Relaxed structures from a DFT study of MoH2 adsorbed on Si-terminated Mo3Si(110)

They can include metastable forms and reference structures, such as a clean host or a free molecule. Learned potentials proposed many of the starting structures, and made any amorphous part.

A slab (H2Mo49Si24), relaxed in rev-vdW-DF2 with the first 32 atoms held:
75
Lattice="11.9807 0 0 -3.9936 11.2955 0 0 0 22.5" pbc="T T F"
Si 5.99 0 6
Si 9.984 1.412 6
Si 1.997 2.824 6
Si 5.99 4.236 6
Si -1.997 5.648 6
Si 1.997 7.06 6
Si 5.99 8.472 6
Si -1.997 9.884 6
Mo 0.499 0.706 6.865
Mo 3.494 0.706 6.865
Mo -0.499 3.53 6.865
Mo 8.486 3.53 6.865
Mo 4.493 6.354 6.865
Mo 7.488 6.354 6.865
Mo 0.499 9.178 6.865
Mo 3.494 9.178 6.865
Mo 7.987 0.706 7.729
Mo 5.99 2.118 7.729
Mo 3.994 3.53 7.729
Mo 1.997 4.942 7.729
Mo 0 6.354 7.729
Mo -1.997 7.766 7.729
Mo 7.987 9.178 7.729
Mo 5.99 10.589 7.729
Mo 1.498 2.118 8.594
Mo 10.483 2.118 8.594
Mo 6.489 4.942 8.594
Mo 9.485 4.942 8.594
Mo 2.496 7.766 8.594
Mo 5.491 7.766 8.594
Mo -1.498 10.589 8.594
Mo 1.498 10.589 8.594
Si 0.001 0.002 9.446
Si 3.987 1.399 9.437
Si 7.991 2.838 9.441
Si -0.008 4.229 9.443
Si 7.977 7.053 9.428
Si 0.014 8.478 9.437
Si 3.986 9.878 9.426
Si 4.002 5.65 9.45
Mo 9.417 0.624 10.326
Mo 6.553 0.799 10.319
Mo 5.402 3.475 10.329
Mo 2.54 3.589 10.289
Mo -1.429 6.431 10.308
Mo -2.552 9.093 10.311
Mo 1.492 6.258 10.352
Mo 6.531 9.251 10.36
Mo 6.02 6.361 11.145
Mo 3.981 7.783 11.131
Mo 1.992 9.208 11.133
Mo 1.989 0.701 11.162
Mo -0.007 2.114 11.159
Mo 9.981 3.521 11.166
Mo 8 4.954 11.152
Mo -0.009 10.597 11.152
Mo 4.435 2.057 12.093
Mo 7.526 2.184 12.115
Mo 0.466 4.869 12.086
Mo 8.462 7.702 12.083
Mo -0.452 7.827 12.103
Mo 4.438 10.518 12.13
Mo 7.555 10.673 12.104
Mo 3.592 5.097 12.241
Si 6.03 0.066 12.694
Si 9.934 1.337 12.699
Si 2.054 2.905 12.691
Si 5.974 4.171 12.7
Si -1.938 5.711 12.684
Si -2.034 9.816 12.69
Si 1.88 7.094 12.798
Si 6.076 8.55 12.785
Mo 4.21 7.048 13.615
H 3.764 5.288 14.103
H 2.607 7.53 14.35

A slab (H2Mo49Si24), relaxed in rev-vdW-DF2 with the first 32 atoms held:
75
Lattice="11.9807 0 0 -3.9936 11.2955 0 0 0 22.5" pbc="T T F"
Si 5.99 0 6
Si 9.984 1.412 6
Si 1.997 2.824 6
Si 5.99 4.236 6
Si -1.997 5.648 6
Si 1.997 7.06 6
Si 5.99 8.472 6
Si -1.997 9.884 6
Mo 0.499 0.706 6.865
Mo 3.494 0.706 6.865
Mo -0.499 3.53 6.865
Mo 8.486 3.53 6.865
Mo 4.493 6.354 6.865
Mo 7.488 6.354 6.865
Mo 0.499 9.178 6.865
Mo 3.494 9.178 6.865
Mo 7.987 0.706 7.729
Mo 5.99 2.118 7.729
Mo 3.994 3.53 7.729
Mo 1.997 4.942 7.729
Mo 0 6.354 7.729
Mo -1.997 7.766 7.729
Mo 7.987 9.178 7.729
Mo 5.99 10.589 7.729
Mo 1.498 2.118 8.594
Mo 10.483 2.118 8.594
Mo 6.489 4.942 8.594
Mo 9.485 4.942 8.594
Mo 2.496 7.766 8.594
Mo 5.491 7.766 8.594
Mo -1.498 10.589 8.594
Mo 1.498 10.589 8.594
Si 0.013 0.006 9.437
Si 3.987 1.406 9.426
Si 7.988 2.826 9.447
Si -0.006 4.223 9.436
Si 3.997 5.662 9.441
Si 7.979 7.052 9.442
Si 3.983 9.876 9.427
Si 0.009 8.474 9.45
Mo 9.43 0.621 10.31
Mo 5.424 3.447 10.326
Mo 2.56 3.622 10.319
Mo 1.407 6.299 10.329
Mo -1.452 6.412 10.289
Mo 6.559 9.254 10.308
Mo 6.532 0.779 10.361
Mo -2.501 9.082 10.351
Mo 1.992 0.736 11.132
Mo 2.028 9.185 11.145
Mo -0.012 10.606 11.132
Mo -0.009 2.125 11.153
Mo 9.977 3.524 11.162
Mo 7.981 4.937 11.159
Mo 5.988 6.344 11.165
Mo 4.007 7.777 11.152
Mo 4.438 2.044 12.131
Mo 7.555 2.201 12.104
Mo 0.443 4.881 12.094
Mo 3.532 5.006 12.115
Mo 8.454 7.693 12.085
Mo 4.47 10.525 12.083
Mo 7.535 10.65 12.104
Mo -0.401 7.923 12.239
Si 9.947 1.344 12.69
Si 2.036 2.888 12.694
Si 5.94 4.159 12.699
Si -1.938 5.729 12.691
Si 1.982 6.995 12.7
Si 6.05 8.533 12.684
Si 6.08 0.075 12.786
Si -2.115 9.918 12.797
Mo 0.217 9.875 13.614
H -0.239 8.116 14.102
H -1.388 10.361 14.344

A slab (H2Mo49Si24), relaxed in rev-vdW-DF2 with the first 32 atoms held:
75
Lattice="11.9807 0 0 -3.9936 11.2955 0 0 0 22.5" pbc="T T F"
Si 5.99 0 6
Si 9.984 1.412 6
Si 1.997 2.824 6
Si 5.99 4.236 6
Si -1.997 5.648 6
Si 1.997 7.06 6
Si 5.99 8.472 6
Si -1.997 9.884 6
Mo 0.499 0.706 6.865
Mo 3.494 0.706 6.865
Mo -0.499 3.53 6.865
Mo 8.486 3.53 6.865
Mo 4.493 6.354 6.865
Mo 7.488 6.354 6.865
Mo 0.499 9.178 6.865
Mo 3.494 9.178 6.865
Mo 7.987 0.706 7.729
Mo 5.99 2.118 7.729
Mo 3.994 3.53 7.729
Mo 1.997 4.942 7.729
Mo 0 6.354 7.729
Mo -1.997 7.766 7.729
Mo 7.987 9.178 7.729
Mo 5.99 10.589 7.729
Mo 1.498 2.118 8.594
Mo 10.483 2.118 8.594
Mo 6.489 4.942 8.594
Mo 9.485 4.942 8.594
Mo 2.496 7.766 8.594
Mo 5.491 7.766 8.594
Mo -1.498 10.589 8.594
Mo 1.498 10.589 8.594
Si 3.98 1.407 9.43
Si 8.006 2.834 9.446
Si -0.012 4.236 9.449
Si 3.998 5.653 9.441
Si 7.981 7.049 9.444
Si 0.005 8.482 9.434
Si 3.992 9.873 9.443
Si -3.989 11.29 9.43
Mo 9.444 0.621 10.34
Mo 6.543 0.79 10.307
Mo 5.43 3.451 10.305
Mo 1.443 6.284 10.303
Mo -1.411 6.413 10.326
Mo -2.574 9.098 10.328
Mo 6.557 9.266 10.325
Mo 2.506 3.617 10.364
Mo 2.006 0.674 11.118
Mo 0.01 2.094 11.077
Mo 0.012 10.578 11.148
Mo 9.979 3.529 11.188
Mo 7.982 4.937 11.158
Mo 5.991 6.367 11.164
Mo 3.998 7.763 11.165
Mo 1.997 9.167 11.161
Mo 4.443 2.05 12.084
Mo 7.484 2.182 12.096
Mo 3.547 5.032 12.076
Mo 8.44 7.721 12.123
Mo -0.44 7.824 12.098
Mo 4.414 10.482 12.085
Mo 0.374 4.748 12.22
Mo 7.64 10.776 12.184
Si 6.028 0.06 12.684
Si 5.931 4.18 12.686
Si -1.986 5.746 12.693
Si 1.93 6.953 12.699
Si 6.064 8.583 12.699
Si -2.011 9.821 12.699
Si 9.799 1.31 12.755
Si 2.108 2.805 12.793
Mo -0.243 2.588 13.56
H 0.137 0.719 13.735
H 0.125 4.394 14.057

A slab (H2Mo49Si24), relaxed in rev-vdW-DF2 with the first 32 atoms held:
75
Lattice="11.9807 0 0 -3.9936 11.2955 0 0 0 22.5" pbc="T T F"
Si 5.99 0 6
Si 9.984 1.412 6
Si 1.997 2.824 6
Si 5.99 4.236 6
Si -1.997 5.648 6
Si 1.997 7.06 6
Si 5.99 8.472 6
Si -1.997 9.884 6
Mo 0.499 0.706 6.865
Mo 3.494 0.706 6.865
Mo -0.499 3.53 6.865
Mo 8.486 3.53 6.865
Mo 4.493 6.354 6.865
Mo 7.488 6.354 6.865
Mo 0.499 9.178 6.865
Mo 3.494 9.178 6.865
Mo 7.987 0.706 7.729
Mo 5.99 2.118 7.729
Mo 3.994 3.53 7.729
Mo 1.997 4.942 7.729
Mo 0 6.354 7.729
Mo -1.997 7.766 7.729
Mo 7.987 9.178 7.729
Mo 5.99 10.589 7.729
Mo 1.498 2.118 8.594
Mo 10.483 2.118 8.594
Mo 6.489 4.942 8.594
Mo 9.485 4.942 8.594
Mo 2.496 7.766 8.594
Mo 5.491 7.766 8.594
Mo -1.498 10.589 8.594
Mo 1.498 10.589 8.594
Si 0.001 0.022 9.442
Si 3.992 1.389 9.442
Si 7.985 2.824 9.447
Si -0.009 4.222 9.428
Si 4.001 5.656 9.433
Si 7.98 7.051 9.433
Si 0.009 8.486 9.428
Si 3.996 9.883 9.447
Mo 9.409 0.657 10.343
Mo 6.566 0.755 10.343
Mo 5.446 3.441 10.301
Mo 2.555 3.615 10.317
Mo 1.434 6.265 10.314
Mo -1.434 6.442 10.314
Mo -2.555 9.093 10.317
Mo 6.534 9.267 10.302
Mo 5.99 6.354 11.144
Mo 1.997 0.706 11.162
Mo 0.006 2.133 11.167
Mo 9.989 3.542 11.151
Mo 7.995 4.963 11.159
Mo 3.986 7.745 11.159
Mo 1.991 9.166 11.151
Mo -0.006 10.574 11.167
Mo 4.427 2.059 12.064
Mo 0.456 4.876 12.106
Mo 3.535 5.003 12.111
Mo 8.445 7.704 12.111
Mo -0.456 7.832 12.106
Mo 7.554 10.649 12.064
Mo 7.574 2.267 12.239
Mo 4.407 10.441 12.24
Si 5.981 0.062 12.729
Si 9.993 1.349 12.729
Si 2.046 2.892 12.692
Si 5.926 4.205 12.676
Si -1.949 5.713 12.688
Si 1.949 6.994 12.688
Si 6.055 8.502 12.676
Si -2.046 9.815 12.692
Mo 7.987 0.706 14.123
H 7.557 2.54 14.09
H 4.425 10.168 14.09

A slab (H2Mo49Si24), relaxed in rev-vdW-DF2 with the first 32 atoms held:
75
Lattice="11.9807 0 0 -3.9936 11.2955 0 0 0 22.5" pbc="T T F"
Si 5.99 0 6
Si 9.984 1.412 6
Si 1.997 2.824 6
Si 5.99 4.236 6
Si -1.997 5.648 6
Si 1.997 7.06 6
Si 5.99 8.472 6
Si -1.997 9.884 6
Mo 0.499 0.706 6.865
Mo 3.494 0.706 6.865
Mo -0.499 3.53 6.865
Mo 8.486 3.53 6.865
Mo 4.493 6.354 6.865
Mo 7.488 6.354 6.865
Mo 0.499 9.178 6.865
Mo 3.494 9.178 6.865
Mo 7.987 0.706 7.729
Mo 5.99 2.118 7.729
Mo 3.994 3.53 7.729
Mo 1.997 4.942 7.729
Mo 0 6.354 7.729
Mo -1.997 7.766 7.729
Mo 7.987 9.178 7.729
Mo 5.99 10.589 7.729
Mo 1.498 2.118 8.594
Mo 10.483 2.118 8.594
Mo 6.489 4.942 8.594
Mo 9.485 4.942 8.594
Mo 2.496 7.766 8.594
Mo 5.491 7.766 8.594
Mo -1.498 10.589 8.594
Mo 1.498 10.589 8.594
Si 0.001 0.007 9.427
Si 8.002 2.825 9.441
Si -0.006 4.218 9.442
Si 3.989 5.663 9.441
Si 7.985 7.056 9.447
Si 0.005 8.475 9.426
Si 3.979 9.872 9.442
Si 3.981 1.394 9.451
Mo 9.416 0.614 10.314
Mo 5.465 3.494 10.257
Mo 1.433 6.259 10.314
Mo -1.433 6.433 10.326
Mo 6.542 9.265 10.326
Mo 6.509 0.798 10.35
Mo 2.575 3.58 10.35
Mo -2.551 9.1 10.355
Mo 1.955 0.69 11.117
Mo -0.025 2.101 11.147
Mo 1.989 9.148 11.147
Mo -0.002 10.545 11.117
Mo 9.975 3.533 11.162
Mo 7.999 4.954 11.161
Mo 5.997 6.37 11.162
Mo 3.998 7.759 11.162
Mo 4.429 2.029 12.104
Mo 7.503 2.178 12.092
Mo 0.467 4.843 12.121
Mo 3.545 4.977 12.092
Mo 8.439 7.7 12.124
Mo -0.445 7.821 12.106
Mo 4.409 10.528 12.121
Mo 7.521 10.66 12.106
Si 9.912 1.339 12.69
Si 5.951 4.181 12.681
Si -1.936 5.71 12.699
Si 1.951 6.969 12.69
Si 6.027 8.551 12.699
Si 1.972 2.817 12.784
Si -2.018 9.855 12.763
Si 1.997 11.271 12.784
Mo 3.4 0.575 13.572
H 2.098 1.841 14.15
H 1.033 11.064 14.149
